Relaxed crystal structures

Yb5Si3C (P63/mcm), relaxed in r2SCAN:
{"group": "P6_3/mcm", "cell": {"a": 8.464, "c": 6.22}, "sites": [["Yb", "4d", "1/3", "2/3", 0], ["Yb", "6g", 0.2222, 0, 0.25], ["Si", "6g", 0.5808, 0, 0.25], ["C", "2b", 0, 0, 0]]}

Y5CAs3 (P63/mcm), relaxed in r2SCAN:
{"group": "P6_3/mcm", "cell": {"a": 8.415, "c": 6.4}, "sites": [["Y", "4d", "1/3", "2/3", 0], ["Y", "6g", 0.2209, 0, 0.25], ["As", "6g", 0.5966, 0, 0.25], ["C", "2b", 0, 0, 0]]}

Y5CAs3 (R3m), no spin, relaxed in r2SCAN:
{"group": "R3m", "cell": {"a": 3.963, "c": 48.445}, "sites": [["Y", "3a", 0, 0, 0], ["C", "3a", 0, 0, 0.6881], ["Y", "3a", 0, 0, 0.3864], ["As", "3a", 0, 0, 0.0892], ["Y", "3a", 0, 0, 0.7909], ["As", "3a", 0, 0, 0.4938], ["Y", "3a", 0, 0, 0.195], ["As", "3a", 0, 0, 0.8987], ["Y", "3a", 0, 0, 0.5992]]}

Zr5CAs3 (P63/mcm), relaxed in r2SCAN:
{"group": "P6_3/mcm", "cell": {"a": 7.947, "c": 5.732}, "sites": [["Zr", "4d", "1/3", "2/3", 0], ["Zr", "6g", 0.232, 0, 0.25], ["As", "6g", 0.5974, 0, 0.25], ["C", "2b", 0, 0, 0]]}

La5CAs3 (P63/mcm), no spin, relaxed in r2SCAN:
{"group": "P6_3/mcm", "cell": {"a": 8.966, "c": 6.799}, "sites": [["La", "4d", "1/3", "2/3", 0], ["La", "6g", 0.2225, 0, 0.25], ["C", "2b", 0, 0, 0], ["As", "6g", 0.5984, 0, 0.25]]}

Sc5CAs3 (P63/mcm), relaxed in r2SCAN:
{"group": "P6_3/mcm", "cell": {"a": 7.888, "c": 5.911}, "sites": [["Sc", "4d", "1/3", "2/3", 0], ["Sc", "6g", 0.2183, 0, 0.25], ["As", "6g", 0.5968, 0, 0.25], ["C", "2b", 0, 0, 0]]}

Ti5CAs3 (P63/mcm), relaxed in r2SCAN:
{"group": "P6_3/mcm", "cell": {"a": 7.451, "c": 5.312}, "sites": [["Ti", "4d", "1/3", "2/3", 0], ["Ti", "6g", 0.2284, 0, 0.25], ["As", "6g", 0.5963, 0, 0.25], ["C", "2b", 0, 0, 0]]}
